Relaxed structures: amorphous Si69Al31 oxynitride with 19% N

A learned potential made each cell by melting and quenching, and DFT then relaxed it at 0 K.

A cell of the glass, with its volume free (Al12N12O52Si26), relaxed in r2SCAN+rVV10:
102
Lattice="10.888 0 0 0 10.888 0 0 0 10.888" pbc="T T T"
O 6.468 4.017 0.004
Si 9.734 5.221 0.014
Si 6.677 8.42 0.008
Si 9.364 0.688 0.108
Al 1.04 0.033 0.472
Si 1.847 5.091 0.462
Al 6.842 5.453 0.821
O 0.227 5.459 0.993
O 8.568 5.616 1.005
O 10.183 10.341 1.043
O 8.43 1.351 1.216
O 2.301 0.643 1.429
O 6.056 9.041 1.361
O 2.834 4.998 1.679
O 10.548 8.117 2.08
O 5.959 5.501 2.247
O 4.022 7.688 2.181
Al 10.861 6.497 2.445
O 4.587 1.69 2.532
Si 10.015 9.532 2.499
Si 3.33 0.659 2.622
Al 3.255 6.288 2.73
Si 5.01 8.825 2.665
Al 8.372 2.083 2.783
O 8.718 3.757 2.754
O 4.088 10.129 2.891
O 8.492 9.494 3.104
O 1.577 6.616 3.364
O 0.14 10.387 3.514
Si 5.851 5.039 3.762
N 7.054 1.573 3.914
Si 5.442 1.974 3.898
O 2.486 1.092 3.984
O 4.308 5.694 4.031
N 10.129 5.852 3.962
O 5.38 3.546 4.12
Si 8.84 4.718 4.067
N 5.937 8.547 4.184
O 9.389 1.216 4.289
Si 7.557 9.121 4.405
N 7.312 5.452 4.548
Si 0.648 6.392 4.805
Si 10.651 0.334 4.884
O 4.79 1.096 5.134
O 9.19 3.696 5.233
Si 7.925 1.032 5.252
O 8.418 8.044 5.323
Si 3.237 0.739 5.398
O 7.519 10.366 5.438
Al 3.429 5.732 5.544
N 1.626 5.275 5.68
N 0.545 7.843 5.677
N 3.626 7.523 5.768
Si 5.157 8.175 5.792
O 2.656 10.18 5.768
O 0.338 1.54 6.049
Al 7.696 6.485 5.971
O 10.152 10.244 5.995
Al 2.187 8.548 6.157
Al 9.886 8.592 6.283
Al 9.777 2.807 6.498
O 4.399 4.683 6.516
O 2.814 1.729 6.642
O 6.217 7.185 6.73
N 8.403 1.584 6.807
O 5.194 9.489 6.758
O 9.038 6.173 7.047
Si 1.026 4.965 7.203
Si 1.431 1.354 7.368
O 10.697 3.981 7.378
O 1.465 10.782 8.032
Si 4.079 4.725 8.053
O 0.582 6.363 8.073
O 2.309 8.365 8.107
O 6.241 0.5 8.15
O 2.4 4.845 8.194
N 9.431 8.495 8.163
Si 7.692 1.22 8.32
Si 9.838 6.829 8.274
Si 5.437 10.006 8.258
O 6.749 5.249 8.524
O 1.08 2.359 8.554
O 4.249 6.318 8.653
Al 6.012 6.843 8.656
Al 2.383 6.715 8.814
O 4.802 3.588 8.914
Si 2.395 9.796 8.932
O 7.412 2.661 8.974
O 3.985 10.192 8.983
N 6.473 8.86 9.135
Si 8.403 9.31 9.248
Si 6.396 3.864 9.323
N 8.555 0.151 9.485
O 9.588 6.327 9.756
Si 0.453 2.8 10.007
O 10.042 3.814 10.157
O 1.727 9.687 10.363
O 2.113 6.382 10.455
O 6.304 6.849 10.642
N 10.876 1.373 10.693
O 1.673 3.652 10.653
O 8.292 8.704 10.795

A cell of the glass, with its volume free (Al12N12O52Si26), relaxed in r2SCAN+rVV10:
102
Lattice="11.0049 0 0 0 11.0049 0 0 0 11.0049" pbc="T T T"
Si 6.095 9.339 0.084
N 7.32 8.1 0.231
O 4.665 8.58 0.283
O 4.027 3.93 0.354
O 9.767 9.78 0.604
O 6.093 5.576 0.673
O 8.714 5.941 0.934
N 0.848 0.477 1.013
Si 7.348 1.043 1.113
Si 7.239 6.647 1.078
Si 0.462 2.079 1.21
N 2.135 7.528 1.161
N 6.439 10.587 1.272
Si 10.169 6.512 1.37
O 6.487 2.321 1.531
O 1.825 2.941 1.534
Si 3.544 8.623 1.482
Si 3.212 3.628 1.693
N 0.364 5.371 1.729
O 3.219 10.158 1.719
Si 1.785 6.22 2.202
N 10.346 2.341 2.474
O 3.058 5.149 2.468
Al 1.817 10.834 2.476
O 8.169 0.602 2.638
O 10.054 7.542 2.595
O 6.952 6.738 2.716
O 4.208 7.912 2.749
Al 10.429 4.138 2.752
O 4.068 3.033 2.92
Si 6.691 10.6 3.008
Al 5.754 2.431 3.091
O 1.081 9.54 3.3
O 8.855 4.724 3.392
Si 9.379 1.449 3.528
Al 5.67 7.77 3.604
O 1.984 1.098 3.708
O 6.066 4.053 3.674
Al 0.269 8.148 3.66
O 6.707 9.178 3.695
O 1.475 6.665 3.8
N 5.951 0.802 3.945
Al 4.379 4.745 3.893
Al 7.182 5.373 3.874
O 9.924 0.172 4.375
O 10.961 4.253 4.478
O 8.731 2.529 4.56
N 5.248 6.235 4.611
Si 9.237 4.082 5.007
Al 1.262 5.318 5.071
O 3 4.41 5.17
O 10.583 8.682 5.247
Si 2.225 0.768 5.255
Si 5.165 0.734 5.441
N 3.66 10.897 5.444
O 7.958 5.283 5.471
O 4.822 2.357 5.617
Si 10.61 10.358 5.576
O 4.869 8.499 5.737
O 1.053 10.902 5.938
O 0.296 6.239 6.13
Si 4.755 6.924 6.057
O 2.327 2.144 6.231
Si 3.555 3.188 6.245
O 9.589 3.807 6.557
Si 10.562 7.584 6.61
Si 4.255 9.794 6.594
O 8.986 7.427 6.846
N 5.683 10.772 6.847
O 9.766 10.466 6.929
Al 7.777 6.204 7.025
N 3.402 6.536 7.05
O 5.884 6.333 7.236
O 7.034 3.128 7.336
N 4.35 3.872 7.636
O 0.612 8.302 7.566
O 3.317 9.242 7.748
Si 8.528 3.722 7.786
Al 2.272 7.835 7.941
Si 4.41 5.566 8.007
Si 5.762 3.014 8.329
O 8.217 5.203 8.337
Si 6.312 0.103 8.407
O 7.916 0.315 8.396
Si 9.285 10.463 8.45
O 9.21 2.723 8.745
O 5.524 1.49 8.788
O 9.082 9.011 9.053
O 10.377 0.256 9.532
O 1.971 7.073 9.487
O 4.526 5.822 9.582
O 6.049 10.016 9.593
O 6.088 3.791 9.716
Al 9.674 1.896 10.076
O 1.094 9.367 10.383
Si 5.207 4.771 10.626
Si 1.243 7.788 10.691
Al 9.034 8.522 10.689
O 10.883 2.758 10.895
O 8.359 1.276 10.973
O 10.598 7.33 10.963
Si 0.055 10.476 10.964

A cell of the glass, with its volume free (Al12N12O52Si26), relaxed in r2SCAN+rVV10:
102
Lattice="10.7711 0 0 0 10.7711 0 0 0 10.7711" pbc="T T T"
Si 0.453 1.084 0.089
Si 9.419 10.293 0.138
O 6.709 1.912 0.17
N 9.486 1.29 0.436
Al 4.279 9.706 0.404
Si 1.394 6.504 0.467
O 7.017 8.254 0.497
O 2.95 10.74 0.656
O 8.989 4.151 0.869
O 9.267 9.217 1.305
Si 3.851 3.957 1.447
O 0.106 6.21 1.424
O 2.592 6.809 1.517
O 0.913 1.045 1.653
Si 6.827 1.283 1.739
O 7.077 10.485 1.688
O 4.352 8.706 1.769
Si 7.709 8.977 1.79
Al 9.484 2.634 1.85
Si 9.713 5.256 1.96
Si 2.193 0.055 2.116
O 2.524 3.703 2.26
O 5.139 4.135 2.308
O 8.452 6.127 2.408
Si 3.023 8.075 2.465
O 5.506 1.419 2.602
O 8.045 1.959 2.691
N 1.813 9.272 2.745
N 10.234 3.981 2.977
N 2.944 1.009 3.253
N 7.686 8.413 3.38
Si 7.463 6.709 3.59
Al 2.552 2.711 3.733
O 6.057 6.019 3.668
O 3.459 7.353 3.834
Si 4.471 1.205 3.861
Al 5.416 4.379 4.071
O 9.966 9.947 4.054
O 1.646 5.49 4.243
Al 0.83 9.391 4.339
O 4.28 2.773 4.42
Si 0.458 4.346 4.372
Al 7.814 1.853 4.597
O 6.968 3.524 4.621
Si 8.517 9.483 4.583
O 1.231 3.01 4.786
O 4.92 0.131 4.95
Si 2.95 6.247 4.864
N 7.534 0.069 4.973
O 8.182 6.175 4.985
O 4.202 5.206 5.298
O 0.524 7.858 5.337
Al 8.409 4.382 5.395
O 10.173 5.037 5.43
O 1.778 10.232 5.54
O 9.01 2.591 5.686
Si 6.147 10.272 5.838
Al 9.759 6.856 5.864
O 8.729 8.453 5.864
O 6.119 8.661 6.005
N 2.861 6.975 6.398
Si 1.419 7.702 6.788
Al 7.292 7.684 6.919
Al 4.318 6.014 7.009
Si 2.088 10.432 7.089
O 8.052 4.134 7.179
O 6.146 6.003 7.195
O 6.066 0.16 7.338
Si 9.046 2.696 7.435
O 8.716 6.583 7.38
O 0.318 6.655 7.421
O 3.634 10.24 7.515
O 10.627 3.031 7.637
O 1.592 1.087 7.661
N 1.349 9.061 7.841
O 8.478 1.287 7.977
Si 6.803 4.792 8.135
Si 1.212 2.498 8.323
O 2.371 3.617 8.303
Si 4.857 0.004 8.414
O 5.895 3.513 8.413
O 3.927 5.625 8.635
Si 9.851 6.716 8.558
O 7.179 8.226 8.551
O 9.883 8.253 9.114
O 4.464 1.358 9.15
O 8.72 3.157 9.346
Si 0.593 8.897 9.35
Si 3.04 4.58 9.451
O 7.356 5.285 9.588
Al 8.197 1.496 9.721
N 10.05 5.595 9.698
N 5.317 9.748 9.739
Al 5.285 2.687 9.81
Si 6.852 9.047 9.825
O 1.021 2.243 9.943
Si 8.809 4.629 10.023
O 8.041 10.329 9.965
N 0.187 10.323 10.169
O 1.366 7.844 10.315
O 1.901 5.241 10.386
N 4.034 3.748 10.602

A cell of the glass, with its volume free (Al12N12O52Si26), relaxed in r2SCAN+rVV10:
102
Lattice="11.0708 0 0 0 11.0708 0 0 0 11.0708" pbc="T T T"
Si 0.715 7.274 0.063
O 4.108 0.131 0.192
N 8.072 7.449 0.272
Al 9.163 5.781 0.361
N 1.608 1.449 0.475
Si 3.303 1.518 0.525
O 5.877 3.14 0.505
Si 7.464 3.109 0.597
Si 9.213 8.812 0.565
O 3.717 8.785 0.744
Si 4.948 10.035 0.866
Al 0.246 0.62 1.34
O 1.496 7.411 1.505
Si 2.883 8.003 2.024
O 0.53 10.127 1.995
O 9.883 1.198 2.053
O 3.774 1.75 2.081
Si 8.017 7.36 2.084
O 7.862 2.921 2.159
O 9.13 6.11 2.243
O 8.926 8.736 2.203
O 3.943 6.8 2.401
O 5.514 10.349 2.355
O 10.297 3.729 2.669
Si 9.293 2.484 2.761
O 2.381 3.521 3.202
N 6.766 7.128 3.176
N 2.711 9.17 3.239
Si 2.868 1.985 3.4
Al 10.247 5.293 3.369
Si 1.31 10.212 3.393
O 1.746 0.763 3.456
Si 5.092 6.673 3.538
O 0.823 5.651 3.676
Si 5.929 10.725 3.889
O 6.656 1.097 4.147
Si 1.676 4.453 4.318
O 7.086 9.668 4.399
N 9.13 2.244 4.469
O 4.981 5.407 4.53
N 4.966 8.019 4.575
Si 3.71 9.132 4.636
Si 6.669 8.128 4.66
O 0.435 9.832 4.689
O 3.635 1.989 4.829
N 4.542 10.607 4.869
O 0.739 3.298 5.062
Si 7.762 1.567 5.214
O 9.795 4.879 5.186
Si 10.235 3.234 5.313
O 2.613 5.103 5.459
O 2.729 8.707 5.817
Si 3.988 0.798 5.892
O 7.312 7.423 5.941
O 0.174 7.455 5.943
Si 4.14 5.274 5.973
Si 11.057 9.062 6.072
O 8.12 0.507 6.426
O 7.367 2.732 6.386
O 9.52 9.373 6.417
Al 10.437 6.072 6.555
O 2.672 0.315 6.677
O 4.713 3.99 6.686
O 10.189 2.507 6.843
O 5.137 1.24 6.917
Al 5.76 2.804 7.206
N 4.23 6.495 7.211
Al 3.38 8.061 7.234
O 0.765 9.713 7.349
Al 8.409 10.088 7.496
Al 8.54 1.92 7.606
O 0.142 4.855 7.563
O 9.153 6.521 7.584
Si 7.714 7.224 7.554
Si 2.109 10.443 7.888
Si 10.598 3.546 8.163
N 6.8 6.018 8.421
N 7.522 8.728 8.375
O 8.969 3.469 8.542
N 3.223 9.317 8.506
O 8.74 0.49 8.725
Si 5.106 6.141 8.658
O 6.338 3.147 8.846
O 1.599 0.432 9.005
Al 7.579 4.491 9.149
O 0.403 2.769 9.242
O 4.533 4.992 9.595
O 5.002 7.517 9.648
Si 0.914 1.433 10.018
Al 6.724 8.231 9.981
Al 3.4 8.337 10.014
Al 5.001 3.434 10.127
O 1.924 7.413 10.09
O 3.619 2.464 10.341
Si 8.934 0.552 10.375
O 10.551 0.729 10.608
O 8.026 1.727 10.906
N 8.107 4.47 10.896
O 10.841 5.97 11.049
O 6.086 9.478 11.01
O 8.659 10.182 11.01
O 10.687 8.521 11.057

A cell of the glass, with its volume free (Al12N12O52Si26), relaxed in r2SCAN+rVV10:
102
Lattice="11.0387 0 0 0 11.0387 0 0 0 11.0387" pbc="T T T"
Al 0.031 5.394 0.167
Al 8.017 9.098 0.208
Si 9.839 0.599 0.307
O 1.21 6.573 0.425
N 10.606 10.162 0.511
O 6.404 1.195 0.914
N 9.697 4.303 0.882
O 7.461 5.837 0.856
Si 1.914 7.872 1.079
O 6.622 9.653 1.093
O 4.104 4.968 1.202
N 8.892 8.092 1.448
N 9.607 1.516 1.676
O 3.266 7.351 1.793
Al 10.356 9.007 1.968
Si 6.33 10.961 1.951
Si 9.71 3.163 2.126
Si 7.961 6.868 2.08
O 0.903 8.398 2.211
Si 3.46 5.819 2.363
O 4.852 10.889 2.571
O 6.556 7.309 2.744
O 2.051 5.092 2.841
O 0.122 3.402 2.858
O 7.472 0.222 3.17
Al 9.363 0.589 3.23
O 8.862 6.031 3.181
O 8.55 3.341 3.299
O 9.908 9.961 3.372
Si 0.97 4.391 3.758
N 4.348 5.912 3.794
Si 5.438 7.214 3.888
O 4.652 8.616 3.998
Si 4.403 10.208 3.98
O 2.823 10.54 4.146
O 10.011 1.425 4.586
O 6.407 4.206 4.598
Si 9.502 6.145 4.647
Si 7.82 3.525 4.727
N 0.049 5.438 4.787
Al 7.1 0.224 4.931
Al 4.806 4.622 4.983
O 9.512 7.667 5.137
Al 9.928 9.374 5.064
O 5.445 10.846 5.057
O 1.593 3.604 5.179
O 6.286 6.943 5.262
O 4.398 2.939 5.485
O 8.629 4.915 5.548
Si 1.965 10.488 5.547
N 7.521 1.996 5.623
O 0.497 9.85 5.576
O 8.556 10.482 5.667
Al 9.25 1.115 6.081
O 2.051 0.946 6.159
Al 2.815 2.479 6.153
Si 0.55 4.638 6.205
O 3.003 9.527 6.405
Al 5.814 2.291 6.563
O 4.489 5.577 6.656
Si 5.878 6.65 6.786
N 10.389 4.087 7.324
O 5.213 8.043 7.311
O 5.316 0.821 7.427
N 1.758 4.848 7.434
Si 3.691 8.556 7.434
O 10.147 0.964 7.532
Al 8.681 5.22 7.458
O 7.05 5.984 7.572
O 6.466 3.449 7.685
O 2.744 7.297 7.688
O 3.48 2.758 7.784
Si 3.184 5.723 7.835
O 9.519 6.692 7.871
Si 0.616 3.996 8.469
O 1.194 2.309 8.616
Si 4.82 0.1 8.732
Si 0.107 0.998 8.746
O 3.895 9.611 8.749
N 1.039 10.662 9.133
Si 2.879 2.275 9.187
Si 6.799 3.455 9.243
O 3.809 5.526 9.263
Si 9.453 7.469 9.254
O 10.816 8.311 9.444
O 8.086 4.502 9.49
N 3.479 0.73 9.594
O 7.46 2.007 9.609
O 8.175 8.338 9.681
Si 2.604 10.303 9.74
O 6.057 10.797 9.688
O 0.567 4.409 9.946
O 10.368 1.46 10.09
O 5.672 3.756 10.284
Si 0.442 9.497 10.287
O 2.931 3.218 10.429
O 9.641 6.249 10.403
Si 7.003 0.782 10.512
Al 4.133 4.467 10.621
N 2.076 9.101 10.83
O 8.375 10.947 10.782
Si 8.561 5.109 10.978
